Relaxed structures: LaScO3/YScO3 on LaScO3(001)

Each layer is strained to the substrate's lattice, and an alloy is one ordered cell. In a superlattice, the layers' middles were held while the interfaces relaxed.

Bulk YScO3, strained in its (001) plane, started from a⁻a⁻c⁺ tilts (YScO3), relaxed in r2SCAN:
{"group": "Pnma", "cell": {"a": 5.733, "b": 7.705, "c": 5.733}, "sites": [["O", "4c", 0.0597, 0.25, 0.1265], ["O", "8d", 0.1858, 0.0611, 0.6876], ["Sc", "4a", 0, 0, 0], ["Y", "4c", 0.0544, 0.75, 0.4951]]}

Bulk YScO3, strained in its (001) plane, started from a⁻a⁻c⁻ tilts (YScO3), relaxed in r2SCAN:
{"group": "C2/c", "cell": {"a": 9.654, "b": 5.733, "c": 5.733, "beta": 126.37}, "sites": [["O", "4e", 0, 0.1459, 0.75], ["O", "8f", 0.2049, 0.4293, 0.6353], ["Sc", "4c", 0.25, 0.25, 0], ["Y", "4e", 0, 0.2356, 0.25]]}

A superlattice of the two layers (11 La, 72 O, 24 Sc and 13 Y atoms), relaxed in r2SCAN:
120
Lattice="5.733 0 0 0 5.733 0 0 0 47.3106" pbc="T T T"
O 3.986 1.115 0.431
O 4.614 3.982 0.431
O 0.555 0.175 2.015
La 5.687 2.629 2.037
O 2.312 3.041 2.015
La 2.913 5.495 2.037
O 4.045 1.168 3.638
O 4.554 4.034 3.638
Sc 2.869 2.862 4.051
Sc 5.73 5.728 4.051
O 1.183 1.686 4.469
O 1.683 4.552 4.47
La 2.812 0.227 6.073
O 3.428 2.69 6.074
La 0.054 3.094 6.073
O 5.171 5.556 6.074
O 1.182 1.691 7.674
O 1.684 4.558 7.674
Sc 0 0 8.098
Sc 2.866 2.866 8.098
O 4.049 1.175 8.521
O 4.551 4.042 8.521
O 0.564 0.175 10.122
La 5.678 2.637 10.122
O 2.303 3.042 10.122
La 2.922 5.503 10.122
O 4.049 1.175 11.723
O 4.551 4.042 11.723
Sc 0 0 12.146
Sc 2.866 2.866 12.146
O 1.182 1.691 12.57
O 1.684 4.558 12.57
La 2.811 0.23 14.171
O 3.43 2.691 14.171
La 0.055 3.096 14.171
O 5.169 5.558 14.171
O 1.181 1.692 15.779
O 1.681 4.554 15.764
Sc 2.868 2.87 16.194
Sc 0 5.728 16.194
O 4.048 1.175 16.612
O 4.552 4.04 16.608
O 0.567 0.166 18.22
La 5.684 2.625 18.193
O 2.309 3.057 18.226
La 2.923 5.513 18.228
O 4.069 1.18 19.787
O 4.609 4.013 19.816
Sc 2.891 2.881 20.244
Sc 0.003 0.007 20.252
O 1.227 1.673 20.672
O 1.763 4.624 20.717
Y 2.786 0.321 22.204
O 3.468 2.549 22.227
La 0.055 3.116 22.212
O 5.013 5.541 22.229
O 1.193 1.705 23.724
O 1.824 4.669 23.712
Sc 2.887 2.862 24.204
Sc 0.019 5.724 24.197
O 4.04 1.131 24.721
O 4.667 3.951 24.666
O 0.741 0.334 26.131
Y 5.682 2.538 26.148
O 2.129 3.218 26.117
Y 2.912 5.432 26.105
O 3.933 1.063 27.588
O 4.636 3.938 27.571
Sc 2.848 2.872 28.046
Sc 0.001 5.726 28.049
O 1.052 1.811 28.508
O 1.776 4.662 28.535
Y 2.843 0.31 29.974
O 3.584 2.525 29.972
Y 0.023 3.178 29.981
O 5.005 5.388 29.976
O 1.075 1.801 31.429
O 1.791 4.668 31.429
Sc 0 0 31.9
Sc 2.866 2.866 31.9
O 3.942 1.065 32.371
O 4.658 3.932 32.371
O 0.725 0.342 33.826
Y 5.705 2.555 33.826
O 2.141 3.209 33.826
Y 2.895 5.421 33.826
O 3.942 1.065 35.282
O 4.658 3.932 35.282
Sc 0 0 35.753
Sc 2.866 2.866 35.753
O 1.075 1.801 36.223
O 1.791 4.668 36.223
Y 2.838 0.312 37.679
O 3.592 2.524 37.679
Y 0.028 3.178 37.679
O 5.008 5.391 37.679
O 1.075 1.802 39.135
O 1.791 4.669 39.135
Sc 5.732 0 39.604
Sc 2.867 2.867 39.604
O 3.939 1.062 40.069
O 4.661 3.928 40.069
O 0.725 0.346 41.531
Y 5.708 2.558 41.527
O 2.142 3.213 41.531
Y 2.892 5.424 41.527
O 3.941 1.07 42.976
O 4.658 3.937 42.976
Sc 5.723 0.002 43.457
Sc 2.876 2.869 43.457
O 1.085 1.798 43.94
O 1.782 4.664 43.94
Y 2.815 0.319 45.391
O 3.606 2.528 45.375
Y 0.051 3.185 45.391
O 4.993 5.395 45.375
O 1.132 1.751 46.835
O 1.735 4.617 46.835
Sc 5.719 0.015 47.299
Sc 2.881 2.881 47.299
